Relaxed point defects in AlSiTe3 (P-31m)

Each is one defect in a periodic cell, named by the atoms that it adds and removes. Nearby atoms may have rearranged, and its site needn't be the most stable one. Unless it was free, the lattice is the bulk crystal's, which may come from another functional.

One interstitial Te atom (Al10Si10Te31, charge +2), relaxed in r2SCAN+rVV10:
51
Lattice="-3.4315 -5.9436 7.1494 -10.2945 5.9436 0 -10.2945 -5.9436 -7.1494" pbc="T T T"
Si -10.369 -5.957 -5.969
Te -11.494 -3.795 -5.349
Te -14.964 -2.121 -5.339
Te -18.379 -0.646 -5.113
Te -12.687 -9.736 -1.864
Te -19.596 -6.124 -1.855
Te -16.024 -8.027 -1.781
Te -12.741 -5.933 -1.797
Te -9.084 -3.877 -1.772
Te -15.945 -3.824 -1.815
Te -12.498 -2.087 -1.803
Te -5.661 -2.131 -1.795
Te -19.279 -2.042 -1.786
Te -16.111 0.04 -1.778
Te -12.459 2.13 -1.753
Te -9.314 0.027 -1.722
Si -17.178 -5.89 -1.126
Si -10.337 -5.946 -1.097
Si -13.673 0.028 -1.141
Si -6.874 -0.043 -1.128
Al -20.631 -3.997 -0.717
Al -13.833 -7.851 -0.048
Al -6.844 -3.965 0.008
Al -13.703 -3.912 -0.039
Al -10.289 -1.952 -0.001
Al -3.437 -1.993 -0.003
Al -17.029 -1.92 -0.03
Al -10.288 1.973 0.047
Al -3.441 1.956 0.008
Al -6.874 3.791 -0.034
Si -13.663 0.063 1.137
Si -17.182 -5.979 1.153
Si -10.255 -5.857 1.184
Si -6.826 -0.09 1.15
Te -14.753 -5.892 1.741
Te -7.824 -5.981 1.802
Te -11.493 -3.75 1.759
Te -4.649 -3.821 1.771
Te -8.065 -2.166 1.789
Te -14.831 -2.047 1.79
Te -11.258 0.031 1.81
Te -4.404 -0.011 1.781
Te -8.073 1.984 1.816
Te -11.552 3.814 1.796
Te -20.604 -3.969 1.953
Te -11.924 -7.526 2.069
Te -17.72 -3.704 2.052
Te -5.85 -5.946 5.389
Te -9.078 -3.91 5.351
Te -12.516 -2.13 5.371
Si -13.719 -0.04 6.047

One interstitial Te atom (Al10Si10Te31, charge +4), loosely relaxed in r2SCAN+rVV10:
51
Lattice="-3.4315 -5.9436 7.1494 -10.2945 5.9436 0 -10.2945 -5.9436 -7.1494" pbc="T T T"
Si -10.354 -5.861 -5.984
Te -18.171 0.009 -5.5
Te -11.54 -3.756 -5.385
Te -14.97 -2.154 -5.411
Te -6.981 -3.881 -3.569
Te -16.065 -8.083 -1.924
Te -19.608 -6.014 -1.851
Te -12.59 -9.759 -1.838
Te -12.737 -5.937 -1.83
Te -15.96 -3.83 -1.805
Te -19.289 -2.122 -1.836
Te -9.354 -0.016 -1.778
Te -12.495 2.157 -1.754
Te -12.47 -2.1 -1.736
Te -16.084 0.009 -1.659
Te -9.148 -3.867 -1.621
Te -5.621 -2.099 -1.639
Si -10.334 -6.074 -1.155
Si -17.185 -5.943 -1.209
Si -6.948 0.008 -1.151
Si -13.612 0.035 -1.098
Al -13.975 -7.957 -0.204
Al -20.596 -4.008 -0.236
Al -13.723 -3.964 -0.032
Al -17.153 -1.996 -0.003
Al -3.459 1.935 -0.036
Al -10.265 2.022 0.024
Al -6.812 -3.937 0.247
Al -3.187 -2.009 0.186
Al -10.372 -1.758 0.165
Si -17.125 -6.07 1.074
Si -10.203 -5.857 1.143
Si -6.851 -0.014 1.136
Si -13.739 0.008 1.186
Te -11.494 -8.003 1.589
Te -14.698 -5.985 1.687
Te -18.318 -3.909 1.679
Te -8.033 2.117 1.742
Te -7.812 -6.024 1.827
Te -11.516 -3.816 1.781
Te -14.917 -2.131 1.778
Te -8.122 -2.064 1.834
Te -4.418 -0.02 1.757
Te -4.577 -3.798 1.859
Te -11.325 0.105 1.883
Te -11.371 3.878 1.92
Te -9.07 -3.954 5.228
Te -5.846 -5.995 5.435
Te -12.497 -2.12 5.385
Si -13.699 -0.008 6.032
Al -10.163 -2.164 6.962

One interstitial Te atom (Al10Si10Te31, charge -2), loosely relaxed in r2SCAN+rVV10:
51
Lattice="-3.4315 -5.9436 7.1494 -10.2945 5.9436 0 -10.2945 -5.9436 -7.1494" pbc="T T T"
Si -10.25 -5.918 -5.857
Te -11.809 -3.772 -5.763
Te -17.872 -0.217 -5.834
Te -14.942 -2.178 -5.63
Te -9.593 -4.934 -3.589
Te -15.921 -7.989 -1.976
Te -19.51 -5.9 -2.036
Te -12.552 -9.82 -1.83
Te -15.917 -3.778 -1.784
Te -12.556 2.03 -1.764
Te -12.789 -5.977 -1.706
Te -19.382 -2.19 -1.706
Te -5.612 -2.169 -1.654
Te -16.198 0.007 -1.656
Te -9.339 0.019 -1.668
Te -12.464 -2.163 -1.625
Si -17.139 -5.918 -1.279
Si -10.258 -5.861 -1.317
Te -8.905 -3.508 -1.071
Si -13.745 -0.054 -1.074
Si -6.905 -0.094 -1.066
Al -13.763 -7.944 -0.065
Al -20.583 -3.985 -0.09
Al -13.762 -4.005 0.049
Al -17.181 -2.024 0.038
Al -3.395 -1.94 -0.014
Al -10.239 2.029 -0.013
Al -6.766 -3.997 0.359
Al -10.378 -1.926 0.394
Si -17.183 -5.993 0.998
Si -10.315 -5.989 1.005
Si -13.746 -0.033 1.204
Si -6.851 0.022 1.215
Te -11.53 -8.101 1.707
Te -18.351 -3.903 1.748
Te -4.39 0.052 1.695
Te -8.017 2.191 1.699
Te -11.494 3.803 1.707
Te -14.796 -5.97 1.758
Te -14.952 -2.132 1.841
Te -7.942 -6.08 1.882
Te -11.584 -3.977 1.891
Te -4.57 -3.834 1.898
Te -11.336 0.061 1.904
Te -8.001 -1.995 2.102
Te -9.131 -4.005 5.181
Te -5.797 -6.054 5.278
Te -12.578 -2.113 5.277
Si -13.704 -0.009 6.12
Al -6.908 -3.975 6.816
Al -10.202 -2.038 6.767

One interstitial Te atom (Al10Si10Te31, charge +1, atomic moments summing to 0.6 μB), relaxed in r2SCAN+rVV10:
51
Lattice="-3.4315 -5.9436 7.1494 -10.2945 5.9436 0 -10.2945 -5.9436 -7.1494" pbc="T T T"
Al -13.668 -3.975 -7.114
Si -10.29 -6.01 -5.932
Te -11.39 -3.814 -5.327
Te -14.923 -2.134 -5.346
Te -18.314 -0.811 -5.106
Te -12.704 -9.73 -1.878
Te -16.009 -8.012 -1.76
Te -19.621 -6.106 -1.822
Te -12.745 -5.91 -1.784
Te -15.97 -3.829 -1.802
Te -9.075 -3.839 -1.811
Te -12.521 -2.087 -1.812
Te -5.641 -2.135 -1.827
Te -16.13 0.006 -1.78
Te -12.454 2.117 -1.787
Te -19.329 -2.053 -1.745
Te -9.3 0.046 -1.733
Si -13.687 0.03 -1.155
Si -17.2 -5.895 -1.098
Si -10.331 -5.899 -1.116
Si -6.851 -0.055 -1.147
Al -20.694 -3.997 -0.636
Al -13.793 -7.824 0.005
Al -6.831 -3.976 -0.024
Al -13.734 -3.907 -0.01
Al -17.072 -1.962 0.006
Al -3.418 -2.003 -0.026
Al -10.294 -1.921 -0.03
Al -10.271 1.977 0.039
Al -6.846 3.747 -0.044
Si -6.798 -0.131 1.127
Si -13.664 0.048 1.121
Si -17.212 -5.928 1.178
Si -10.219 -5.751 1.155
Te -4.64 -3.821 1.74
Te -11.484 -3.666 1.727
Te -14.781 -5.903 1.752
Te -7.804 -5.945 1.783
Te -8.055 -2.187 1.751
Te -14.869 -2.038 1.802
Te -11.255 0.049 1.788
Te -4.376 -0.023 1.77
Te -8.032 1.916 1.815
Te -11.552 3.792 1.762
Te -10.697 -9.979 1.97
Te -17.853 -3.694 2.047
Te -11.836 -7.368 2.086
Te -9.038 -3.925 5.348
Te -5.813 -5.942 5.41
Te -12.512 -2.145 5.363
Si -13.682 -0.04 6.075

One interstitial Te atom (Al10Si10Te31, charge +3, atomic moments summing to 0.6 μB), loosely relaxed in r2SCAN+rVV10:
51
Lattice="-3.4315 -5.9436 7.1494 -10.2945 5.9436 0 -10.2945 -5.9436 -7.1494" pbc="T T T"
Si -10.352 -5.845 -5.993
Te -18.171 0.026 -5.505
Te -11.519 -3.731 -5.412
Te -14.972 -2.15 -5.413
Te -6.963 -3.89 -3.573
Te -12.586 -9.774 -1.89
Te -16.041 -8.079 -1.896
Te -12.736 -5.878 -1.904
Te -19.61 -5.997 -1.839
Te -15.965 -3.84 -1.799
Te -19.28 -2.115 -1.839
Te -9.36 -0.017 -1.766
Te -12.46 -2.103 -1.705
Te -5.617 -2.118 -1.656
Te -12.517 2.124 -1.709
Te -9.106 -3.855 -1.642
Te -16.057 -0.098 -1.598
Si -17.185 -5.95 -1.205
Si -10.326 -6.041 -1.235
Si -6.944 -0.01 -1.16
Si -13.616 -0.002 -1.009
Al -13.876 -7.894 -0.234
Al -20.624 -3.955 -0.231
Al -13.734 -3.961 -0.022
Al -10.266 2.007 0.031
Al -17.116 -1.99 0.05
Al -6.817 -4.008 0.211
Al -3.205 -2.02 0.197
Al -10.365 -1.784 0.182
Si -17.142 -6.052 1.075
Si -10.239 -5.857 1.053
Si -6.851 -0.02 1.125
Si -13.727 -0.015 1.267
Te -11.603 -7.93 1.484
Te -14.722 -5.966 1.69
Te -18.331 -3.894 1.68
Te -8.024 2.117 1.739
Te -7.867 -6.028 1.834
Te -11.521 -3.824 1.765
Te -8.097 -2.084 1.818
Te -4.42 -0.018 1.753
Te -4.6 -3.813 1.867
Te -14.901 -2.155 1.86
Te -11.299 0.104 1.904
Te -11.366 3.886 1.907
Te -9.074 -3.951 5.247
Te -5.855 -6.008 5.442
Te -12.509 -2.123 5.391
Si -13.703 -0.001 6.024
Al -10.172 -2.144 6.966
Al -6.871 -3.994 7.118

One interstitial Te atom (Al10Si10Te31, charge -1, atomic moments summing to 0.6 μB), relaxed in r2SCAN+rVV10:
51
Lattice="-3.4315 -5.9436 7.1494 -10.2945 5.9436 0 -10.2945 -5.9436 -7.1494" pbc="T T T"
Si -10.254 -5.901 -5.886
Te -17.889 -0.227 -5.787
Te -11.727 -3.777 -5.656
Te -14.941 -2.172 -5.57
Te -9.335 -4.968 -3.481
Te -19.526 -5.966 -1.985
Te -15.931 -8.015 -1.944
Te -12.531 -9.807 -1.826
Te -12.791 -5.97 -1.767
Te -15.914 -3.812 -1.796
Te -19.387 -2.253 -1.719
Te -5.622 -2.153 -1.7
Te -16.21 -0.014 -1.693
Te -9.371 0.06 -1.687
Te -12.553 2.064 -1.744
Te -12.499 -2.125 -1.649
Si -10.286 -5.955 -1.337
Si -17.144 -5.939 -1.257
Te -8.967 -3.437 -1.09
Si -6.924 -0.083 -1.102
Si -13.765 -0.022 -1.072
Al -13.752 -7.938 -0.077
Al -20.56 -4.013 -0.083
Al -13.752 -3.999 0.032
Al -17.174 -2.045 0.025
Al -3.417 -1.936 -0.004
Al -10.25 2.048 0.007
Al -6.744 -3.998 0.253
Al -10.468 -1.85 0.345
Si -17.172 -5.995 1.021
Si -10.294 -5.963 0.986
Si -13.763 -0.033 1.207
Si -6.862 -0.007 1.181
Te -11.519 -8.078 1.684
Te -14.769 -5.965 1.743
Te -4.409 0.045 1.712
Te -8.012 2.159 1.712
Te -7.917 -6.054 1.823
Te -18.344 -3.909 1.763
Te -14.96 -2.141 1.839
Te -11.495 3.835 1.752
Te -11.584 -3.963 1.858
Te -4.585 -3.833 1.878
Te -11.357 0.098 1.924
Te -8.036 -2.033 2.023
Te -9.111 -3.998 5.206
Te -5.805 -6.022 5.318
Te -12.599 -2.111 5.279
Si -13.7 0.008 6.096
Al -10.248 -2.111 6.802
Al -6.879 -3.972 6.906

Al in place of one Si atom (Al11Si9Te30, charge +1), relaxed in r2SCAN+rVV10:
50
Lattice="-3.4315 -5.9436 7.1494 -10.2945 5.9436 0 -10.2945 -5.9436 -7.1494" pbc="T T T"
Al -13.727 -3.922 -7.086
Al -17.114 -1.976 -7.123
Al -10.308 -5.957 -5.784
Te -11.535 -3.752 -5.353
Te -18.064 0.009 -5.399
Te -14.922 -2.082 -5.348
Te -12.519 -9.784 -1.763
Te -15.922 -8.069 -1.751
Te -19.593 -5.949 -1.779
Te -15.968 -3.844 -1.813
Te -12.505 -2.132 -1.773
Te -16.18 -0.002 -1.767
Te -12.528 2.101 -1.779
Te -12.714 -5.944 -1.721
Te -9.092 -3.844 -1.721
Te -19.395 -2.098 -1.737
Te -5.642 -2.108 -1.717
Te -9.282 -0.01 -1.73
Si -17.153 -5.952 -1.154
Si -13.73 -0.015 -1.179
Si -10.297 -5.939 -1.055
Si -6.854 0.002 -1.077
Al -20.562 -3.967 0.021
Al -6.874 -3.959 0.043
Al -13.75 -3.95 -0.002
Al -17.138 -1.988 -0.003
Al -10.283 -1.99 0.045
Al -10.32 1.941 0.042
Al -13.736 -7.894 0.066
Al -3.446 -2.017 0.081
Si -17.156 -5.93 1.125
Si -13.727 -0.005 1.115
Si -10.296 -5.946 1.247
Si -6.858 0.023 1.206
Te -11.503 -8.069 1.833
Te -14.731 -5.889 1.781
Te -7.846 -5.945 1.819
Te -4.677 -3.868 1.795
Te -18.343 -3.806 1.766
Te -11.511 -3.825 1.834
Te -14.928 -2.096 1.771
Te -8.048 -2.09 1.85
Te -11.304 -0.05 1.779
Te -4.411 0.016 1.824
Te -8.088 2.144 1.802
Te -11.555 3.74 1.813
Te -9.084 -3.849 5.404
Te -12.527 -2.125 5.408
Te -5.86 -5.96 5.462
Si -13.705 -0.001 5.973

Al in place of one Si atom (Al11Si9Te30, charge -3), relaxed in r2SCAN+rVV10:
50
Lattice="-3.4315 -5.9436 7.1494 -10.2945 5.9436 0 -10.2945 -5.9436 -7.1494" pbc="T T T"
Al -13.711 -3.98 -7.027
Al -17.184 -1.977 -7.019
Te -11.559 -3.67 -5.272
Te -14.925 -2.087 -5.33
Te -17.988 0.037 -5.265
Al -10.294 -5.945 -4.795
Si -10.29 -5.936 -2.124
Te -8.966 -3.6 -1.896
Te -12.923 -5.993 -1.797
Te -15.965 -3.865 -1.784
Te -19.321 -2.315 -1.798
Te -12.521 -2.075 -1.835
Te -16.118 -0.001 -1.837
Te -15.98 -8.11 -1.719
Te -19.608 -6.016 -1.711
Te -5.558 -2.059 -1.697
Te -9.281 0.111 -1.708
Te -12.5 2.138 -1.722
Te -12.617 -9.948 -1.563
Si -13.709 0.023 -1.152
Si -17.167 -5.979 -1.117
Si -6.858 0.002 -1.061
Al -13.725 -3.979 -0.077
Al -6.877 -3.951 -0.101
Al -17.166 -1.989 -0.079
Al -10.28 -1.979 -0.092
Al -13.701 -7.958 0.022
Al -20.633 -3.967 0.026
Al -3.394 -1.96 0.16
Al -10.291 2.015 0.153
Si -10.279 -5.938 0.319
Si -13.728 -0.003 1.125
Si -17.148 -5.921 1.164
Si -6.878 -0.024 1.216
Te -7.974 -5.93 1.48
Te -11.428 -3.934 1.484
Te -11.395 -7.874 1.583
Te -14.926 -2.103 1.734
Te -14.709 -5.888 1.766
Te -4.725 -3.881 1.758
Te -18.331 -3.793 1.77
Te -8.085 -2.135 1.801
Te -11.3 -0.095 1.766
Te -4.471 0.002 1.901
Te -8.067 2.069 1.904
Te -11.595 3.656 1.989
Te -9.099 -3.843 5.479
Te -5.753 -5.952 5.684
Te -12.583 -2.021 5.685
Si -13.731 0 6.898

Al in place of one Si atom (Al11Si9Te30, charge -2, atomic moments summing to 0.5 μB), loosely relaxed in r2SCAN+rVV10:
50
Lattice="-3.4315 -5.9436 7.1494 -10.2945 5.9436 0 -10.2945 -5.9436 -7.1494" pbc="T T T"
Al -13.694 -3.963 -7.09
Al -17.164 -1.951 -7.096
Al -10.288 -5.954 -5.799
Te -11.544 -3.756 -5.322
Te -14.941 -2.115 -5.348
Te -18.049 0.018 -5.326
Te -8.991 -3.667 -1.755
Te -12.534 -9.801 -1.745
Te -15.976 -8.068 -1.733
Te -19.576 -5.993 -1.743
Te -12.881 -5.979 -1.694
Te -15.947 -3.836 -1.706
Te -19.332 -2.262 -1.698
Te -12.546 -2.107 -1.749
Te -5.61 -2.1 -1.703
Te -16.168 -0.028 -1.746
Te -9.3 0.053 -1.719
Te -12.524 2.09 -1.74
Si -10.293 -5.932 -1.521
Si -17.16 -5.955 -1.078
Si -13.738 0.002 -1.087
Si -6.864 -0.005 -1.099
Al -20.617 -3.969 0.047
Al -13.731 -3.991 0.045
Al -6.867 -3.967 -0.001
Al -17.187 -1.995 0.042
Al -10.301 -1.99 -0.015
Al -13.712 -7.959 0.059
Al -3.401 -1.961 0.09
Al -10.275 2.019 0.072
Si -10.296 -5.939 0.817
Si -17.159 -5.938 1.201
Si -13.718 0.009 1.192
Si -6.858 -0.003 1.179
Te -11.455 -7.976 1.745
Te -7.935 -5.925 1.71
Te -11.456 -3.885 1.712
Te -4.681 -3.847 1.808
Te -14.926 -2.078 1.834
Te -8.062 -2.09 1.834
Te -11.276 -0.04 1.79
Te -4.43 0.012 1.84
Te -8.053 2.112 1.825
Te -14.741 -5.911 1.85
Te -18.336 -3.82 1.853
Te -11.542 3.738 1.853
Te -5.848 -5.954 5.433
Te -9.095 -3.859 5.413
Te -12.517 -2.104 5.412
Si -13.72 -0.007 6.145

Al in place of one Te atom (Al11Si10Te29, charge +1), loosely relaxed in r2SCAN+rVV10:
50
Lattice="-3.4315 -5.9436 7.1494 -10.2945 5.9436 0 -10.2945 -5.9436 -7.1494" pbc="T T T"
Al -18.152 -0.015 -5.715
Si -10.332 -5.948 -5.534
Te -14.991 -2.04 -5.4
Te -11.592 -3.757 -5.32
Te -19.523 -5.941 -1.899
Te -19.34 -2.05 -1.866
Te -15.931 -8.094 -1.79
Te -12.727 -5.965 -1.764
Te -15.947 -3.827 -1.828
Te -9.102 -3.836 -1.79
Te -12.512 -2.111 -1.785
Te -5.645 -2.097 -1.777
Te -16.161 0.016 -1.835
Te -9.312 0.024 -1.79
Te -12.541 2.123 -1.804
Te -12.539 -9.858 -1.668
Si -17.107 -5.956 -1.202
Si -13.728 0.006 -1.178
Si -10.304 -5.934 -1.128
Si -6.891 -0.008 -1.14
Al -20.43 -3.891 -0.185
Al -17.118 -1.954 -0.051
Al -13.711 -7.941 0.018
Al -13.714 -3.959 -0.022
Al -6.872 -3.945 -0.034
Al -10.307 -1.96 -0.014
Al -3.455 -1.979 0.027
Al -3.422 1.944 0.011
Al -10.329 1.986 -0.01
Si -17.131 -5.94 1.082
Si -13.756 0.009 1.105
Si -6.878 0.044 1.142
Si -10.275 -5.973 1.155
Te -11.459 -8.131 1.748
Te -7.834 -5.957 1.741
Te -18.402 -3.869 1.734
Te -8.099 2.204 1.702
Te -14.714 -5.937 1.756
Te -11.5 -3.858 1.788
Te -4.692 -3.843 1.757
Te -14.93 -2.118 1.751
Te -8.092 -2.07 1.769
Te -11.322 -0.013 1.758
Te -4.465 0.024 1.796
Te -11.603 3.767 1.849
Te -9.038 -3.916 5.279
Te -5.76 -5.963 5.501
Te -12.534 -2.04 5.477
Si -13.707 -0.004 6.428
Al -10.133 -2.061 6.935

Al in place of one Te atom (Al11Si10Te29, charge +3), loosely relaxed in r2SCAN+rVV10:
50
Lattice="-3.4315 -5.9436 7.1494 -10.2945 5.9436 0 -10.2945 -5.9436 -7.1494" pbc="T T T"
Si -9.83 -5.948 -5.901
Te -11.35 -3.928 -5.395
Al -17.422 0.036 -5.396
Te -15.524 -1.898 -5.121
Te -12.618 -9.695 -1.906
Te -19.317 -1.932 -1.917
Te -9.083 -3.789 -1.778
Te -12.588 -2.166 -1.794
Te -5.566 -2.126 -1.753
Te -9.289 -0.028 -1.816
Te -16.139 0.119 -1.773
Te -12.523 2.069 -1.828
Te -12.81 -5.924 -1.732
Te -16.132 -3.894 -1.66
Te -16.085 -8.008 -1.631
Te -19.787 -5.953 -1.626
Si -10.349 -5.854 -1.151
Si -6.854 -0.066 -1.191
Si -13.703 -0.021 -1.143
Si -17.362 -5.946 -0.884
Al -20.677 -3.572 -0.36
Al -17.098 -1.762 -0.134
Al -10.338 1.936 -0.075
Al -13.827 -7.879 0.037
Al -13.787 -3.958 0.046
Al -6.832 -3.882 0.041
Al -10.325 -1.981 -0.019
Al -3.302 -1.99 0.004
Si -10.283 -5.914 1.134
Si -13.755 0.012 1.144
Si -6.785 -0.007 1.092
Si -17.357 -5.931 1.412
Te -11.55 -8.03 1.724
Te -11.307 -0.022 1.745
Te -4.344 0.103 1.748
Te -8.095 2.089 1.666
Te -7.848 -5.992 1.767
Te -11.533 -3.843 1.796
Te -4.573 -3.767 1.79
Te -15.004 -2.109 1.764
Te -8.046 -2.065 1.798
Te -11.274 3.877 1.769
Te -14.869 -5.941 1.897
Te -18.922 -3.962 1.943
Te -8.924 -4.021 5.199
Te -12.519 -2.205 5.246
Te -5.589 -6.089 5.323
Si -13.467 -0.024 6.096
Al -10.274 -2.389 6.787
Al -6.654 -4.285 6.945

Al in place of one Te atom (Al11Si10Te29, charge -1), relaxed in r2SCAN+rVV10:
50
Lattice="-3.4315 -5.9436 7.1494 -10.2945 5.9436 0 -10.2945 -5.9436 -7.1494" pbc="T T T"
Al -13.708 -3.95 -7.102
Al -18.061 -0.007 -6.04
Si -10.198 -5.952 -5.723
Te -11.522 -3.827 -5.354
Te -14.863 -2.087 -5.318
Te -19.554 -5.94 -1.923
Te -12.639 -9.804 -1.817
Te -15.943 -8.061 -1.783
Te -12.71 -5.955 -1.78
Te -15.951 -3.843 -1.802
Te -9.095 -3.849 -1.803
Te -19.398 -2.117 -1.758
Te -12.516 -2.111 -1.784
Te -5.642 -2.103 -1.756
Te -16.187 -0.006 -1.809
Te -9.281 0.016 -1.772
Te -12.533 2.094 -1.811
Si -17.187 -5.956 -1.196
Si -13.746 0.003 -1.183
Si -10.301 -5.935 -1.11
Si -6.868 -0.011 -1.088
Al -13.703 -7.966 -0.011
Al -13.734 -3.97 -0.022
Al -6.869 -3.97 -0.014
Al -20.537 -3.879 0.012
Al -17.134 -2.006 -0.009
Al -10.297 -1.957 -0.014
Al -3.42 -1.975 0.026
Al -10.283 2.031 -0.017
Al -6.825 3.881 -0.029
Si -17.152 -5.939 1.085
Si -13.721 0.011 1.096
Si -10.304 -5.916 1.17
Si -6.892 -0.014 1.194
Te -14.708 -5.948 1.711
Te -11.292 0.031 1.732
Te -11.476 -8.026 1.811
Te -7.857 -5.959 1.759
Te -18.273 -3.815 1.806
Te -11.509 -3.785 1.76
Te -4.665 -3.849 1.756
Te -14.918 -2.082 1.759
Te -8.078 -2.147 1.776
Te -4.462 -0.003 1.809
Te -8.071 2.111 1.797
Te -11.528 3.82 1.8
Te -12.649 -2.104 5.315
Te -9.101 -3.845 5.398
Te -5.841 -5.935 5.495
Si -13.717 -0.007 6.243

Al in place of one Te atom (Al11Si10Te29, charge -3), loosely relaxed in r2SCAN+rVV10:
50
Lattice="-3.4315 -5.9436 7.1494 -10.2945 5.9436 0 -10.2945 -5.9436 -7.1494" pbc="T T T"
Si -9.986 -5.938 -5.898
Te -11.469 -3.873 -5.447
Te -14.835 -2.098 -5.374
Al -17.884 -0.018 -5.239
Te -19.486 -5.939 -2.014
Te -12.621 -9.81 -1.943
Te -15.91 -8.051 -1.816
Te -12.697 -5.957 -1.782
Te -9.113 -3.882 -1.809
Te -15.915 -3.839 -1.805
Te -12.509 -2.103 -1.796
Te -16.183 -0.014 -1.798
Te -12.552 2.096 -1.801
Te -19.444 -2.193 -1.707
Te -5.668 -2.076 -1.731
Te -9.281 0.019 -1.75
Si -17.152 -5.952 -1.205
Si -13.743 -0.004 -1.151
Si -10.292 -5.986 -1.094
Si -6.868 0.041 -1.045
Al -17.143 -9.877 0.002
Al -13.682 -8.007 -0.045
Al -20.729 -7.704 -0.024
Al -20.718 -4.19 -0.007
Al -13.733 -3.978 -0.014
Al -6.879 -3.99 -0.016
Al -17.188 -2.035 -0.016
Al -10.284 -1.964 -0.023
Al -3.409 -1.937 0.007
Al -10.258 2.08 -0.019
Si -17.133 -5.946 1.077
Si -13.714 -0.001 1.124
Si -10.346 -5.959 1.186
Si -6.916 0.023 1.238
Te -14.689 -5.969 1.697
Te -11.513 -3.781 1.735
Te -11.278 0.046 1.718
Te -11.48 3.9 1.712
Te -11.514 -8.067 1.823
Te -7.901 -5.973 1.774
Te -18.281 -3.843 1.779
Te -4.657 -3.849 1.75
Te -8.068 -2.16 1.763
Te -14.95 -2.08 1.771
Te -4.461 0.004 1.804
Te -8.078 2.157 1.839
Te -12.653 -2.087 5.217
Te -5.905 -5.919 5.414
Te -9.167 -3.772 5.453
Si -13.745 0.011 6.116

Al in place of one Te atom (Al11Si10Te29, charge +2, atomic moments summing to 0.5 μB), loosely relaxed in r2SCAN+rVV10:
50
Lattice="-3.4315 -5.9436 7.1494 -10.2945 5.9436 0 -10.2945 -5.9436 -7.1494" pbc="T T T"
Si -9.982 -5.944 -5.674
Al -17.417 0.087 -5.488
Te -11.501 -3.845 -5.405
Te -15.38 -1.872 -5.199
Te -19.339 -1.983 -1.893
Te -12.604 -9.768 -1.824
Te -19.652 -5.954 -1.795
Te -12.788 -5.942 -1.752
Te -9.107 -3.805 -1.781
Te -12.568 -2.15 -1.791
Te -5.605 -2.116 -1.762
Te -9.31 -0.001 -1.798
Te -16.169 0.083 -1.787
Te -12.539 2.077 -1.817
Te -16.022 -8.04 -1.716
Te -16.065 -3.857 -1.723
Si -13.727 -0.018 -1.157
Si -6.879 -0.048 -1.174
Si -10.345 -5.887 -1.143
Si -17.258 -5.953 -1.022
Al -20.615 -3.728 -0.32
Al -17.136 -1.826 -0.104
Al -13.781 -7.919 0.012
Al -13.767 -3.963 0.017
Al -6.859 -3.901 0.016
Al -10.328 -1.978 -0.017
Al -3.36 -1.993 0.019
Al -10.341 1.975 -0.037
Si -10.297 -5.946 1.141
Si -13.771 0.007 1.13
Si -6.83 0.019 1.108
Si -17.256 -5.926 1.273
Te -11.501 -8.099 1.717
Te -14.992 -2.121 1.748
Te -11.324 -0.028 1.744
Te -8.085 2.151 1.674
Te -7.856 -5.969 1.756
Te -14.795 -5.938 1.827
Te -11.53 -3.855 1.798
Te -4.633 -3.802 1.782
Te -8.072 -2.06 1.783
Te -4.401 0.064 1.762
Te -11.431 3.835 1.81
Te -18.693 -3.932 1.889
Te -8.955 -3.993 5.236
Te -5.618 -6.067 5.4
Te -12.526 -2.133 5.356
Si -13.536 -0.014 6.303
Al -10.226 -2.257 6.815
Al -6.714 -4.225 6.996

Al in place of one Te atom (Al11Si10Te29, charge -2, atomic moments summing to 0.3 μB), relaxed in r2SCAN+rVV10:
50
Lattice="-3.4315 -5.9436 7.1494 -10.2945 5.9436 0 -10.2945 -5.9436 -7.1494" pbc="T T T"
Al -13.703 -3.943 -7.113
Si -10.092 -5.945 -5.799
Al -17.927 -0.014 -5.607
Te -11.493 -3.85 -5.385
Te -14.842 -2.096 -5.349
Te -19.53 -5.943 -1.971
Te -12.635 -9.798 -1.88
Te -15.933 -8.054 -1.789
Te -12.706 -5.953 -1.782
Te -9.104 -3.862 -1.809
Te -15.943 -3.845 -1.8
Te -12.514 -2.107 -1.79
Te -16.184 -0.011 -1.807
Te -9.284 0.016 -1.764
Te -12.541 2.101 -1.804
Te -19.422 -2.151 -1.736
Te -5.653 -2.091 -1.746
Si -17.179 -5.955 -1.192
Si -13.746 0.002 -1.173
Si -10.298 -5.956 -1.104
Si -6.87 0.009 -1.068
Al -20.656 -4.033 -0.056
Al -13.697 -7.978 -0.017
Al -13.737 -3.971 -0.018
Al -6.876 -3.981 -0.019
Al -17.167 -2.023 -0.01
Al -10.293 -1.96 -0.018
Al -3.412 -1.952 0.021
Al -10.276 2.049 -0.011
Si -17.14 -5.942 1.089
Si -13.724 0.005 1.105
Si -10.323 -5.935 1.176
Si -6.9 0.002 1.214
Te -14.693 -5.953 1.71
Te -11.51 -3.78 1.746
Te -4.665 -3.849 1.749
Te -11.292 0.038 1.725
Te -11.485 -8.05 1.799
Te -7.876 -5.964 1.764
Te -18.277 -3.829 1.789
Te -8.074 -2.153 1.767
Te -14.939 -2.082 1.763
Te -4.459 -0.002 1.815
Te -8.07 2.131 1.806
Te -11.504 3.857 1.767
Te -12.647 -2.1 5.275
Te -9.13 -3.814 5.429
Te -5.859 -5.925 5.464
Si -13.71 0.004 6.192
Al -10.359 -1.92 7.082
